Relaxed structures from a DFT study of gaseous RuO2Cl2; name: dichlorodioxoruthenium

They can include metastable forms and fragments. An ion may have rearranged or come apart. Learned potentials proposed many of the starting structures.

The neutral form of RuO2Cl2 (2 Cl, 2 O and 1 Ru atoms, singlet), relaxed in ωB97X-D3(BJ):
5
pbc="F F F"
Ru 0.269 0.007 -0.195
O 0.687 -1.417 -0.888
O 1.008 1.463 -0.339
Cl -0.07 -0.365 1.959
Cl -1.895 0.312 -0.538

The cation of RuO2Cl2 (2 Cl, 2 O and 1 Ru atoms, charge +1, doublet), relaxed in ωB97X-D3(BJ):
5
pbc="F F F"
Ru 0.167 0.004 -0.137
O 0.639 -1.357 -0.888
O 0.956 1.395 -0.423
Cl 0.156 -0.351 1.976
Cl -1.917 0.31 -0.528

The anion of RuO2Cl2 (2 Cl, 2 O and 1 Ru atoms, charge -1, doublet), relaxed in ωB97X-D3(BJ):
5
pbc="F F F"
Ru 0.231 0.011 -0.175
O 0.747 -1.393 -0.97
O 1.069 1.461 -0.421
Cl -0.041 -0.396 2.051
Cl -2.006 0.317 -0.485
